Relaxed crystal structures

Sm2O2(CN2) (P-3m1), relaxed in r2SCAN:
{"group": "P-3m1", "cell": {"a": 3.833, "c": 8.266}, "sites": [["Sm", "2d", "1/3", "2/3", 0.3206], ["C", "1a", 0, 0, 0], ["O", "2d", "1/3", "2/3", 0.6031], ["N", "2c", 0, 0, 0.1485]]}

SmB2C2 (P4/mbm), relaxed in r2SCAN:
{"group": "P4/mbm", "cell": {"a": 5.363, "c": 3.733}, "sites": [["Sm", "2a", 0, 0, 0], ["B", "4h", 0.3624, 0.8624, 0.5], ["C", "4h", 0.1612, 0.6612, 0.5]]}

NaSm(CO3)2 (R-3), relaxed in r2SCAN:
{"group": "R-3", "cell": {"a": 5.035, "c": 16.908}, "sites": [["Na", "3a", 0, 0, 0], ["Sm", "3b", 0, 0, 0.5], ["C", "6c", 0, 0, 0.2481], ["O", "18f", 0.2559, 0.0008, 0.2476]]}

LiSm(CO3)2 (R-3), relaxed in r2SCAN:
{"group": "R-3", "cell": {"a": 4.862, "c": 16.013}, "sites": [["Sm", "3a", 0, 0, 0], ["Li", "3b", 0, 0, 0.5], ["C", "6c", 0, 0, 0.2457], ["O", "18f", 0.2467, -0.0326, 0.247]]}

KSm(CO3)2 (R-3), relaxed in r2SCAN:
{"group": "R-3", "cell": {"a": 5.281, "c": 18.188}, "sites": [["K", "3a", 0, 0, 0], ["Sm", "3b", 0, 0, 0.5], ["C", "6c", 0, 0, 0.2411], ["O", "18f", 0.2118, -0.0539, 0.2414]]}

SmThB4C4 (P4/m), relaxed in r2SCAN:
{"group": "P4/m", "cell": {"a": 5.376, "c": 3.792}, "sites": [["Sm", "1a", 0, 0, 0], ["Th", "1c", 0.5, 0.5, 0], ["B", "4k", 0.3623, 0.8641, 0.5], ["C", "4k", 0.1624, 0.6606, 0.5]]}

Sm2B3C2 (Cmmm), relaxed in r2SCAN:
{"group": "Cmmm", "cell": {"a": 3.469, "b": 13.707, "c": 3.789}, "sites": [["Sm", "4i", 0, 0.1346, 0], ["B", "2c", 0.5, 0, 0.5], ["B", "4j", 0, 0.2837, 0.5], ["C", "4j", 0, 0.3953, 0.5]]}

Sm3InC (Pm-3m), relaxed in PBEsol:
{"group": "Pm-3m", "cell": {"a": 4.983}, "sites": [["In", "1a", 0, 0, 0], ["C", "1b", 0.5, 0.5, 0.5], ["Sm", "3c", 0, 0.5, 0.5]]}

Sm3SnC (Pm-3m), relaxed in PBEsol:
{"group": "Pm-3m", "cell": {"a": 4.958}, "sites": [["Sn", "1a", 0, 0, 0], ["C", "1b", 0.5, 0.5, 0.5], ["Sm", "3c", 0, 0.5, 0.5]]}

Sm3ZnC (Pm-3m), relaxed in r2SCAN:
{"group": "Pm-3m", "cell": {"a": 5.003}, "sites": [["Zn", "1a", 0, 0, 0], ["C", "1b", 0.5, 0.5, 0.5], ["Sm", "3c", 0, 0.5, 0.5]]}

SmTh2SnC (P4/mmm), relaxed in r2SCAN:
{"group": "P4/mmm", "cell": {"a": 5.047, "c": 5.093}, "sites": [["Sn", "1a", 0, 0, 0], ["C", "1d", 0.5, 0.5, 0.5], ["Sm", "1c", 0.5, 0.5, 0], ["Th", "2e", 0, 0.5, 0.5]]}
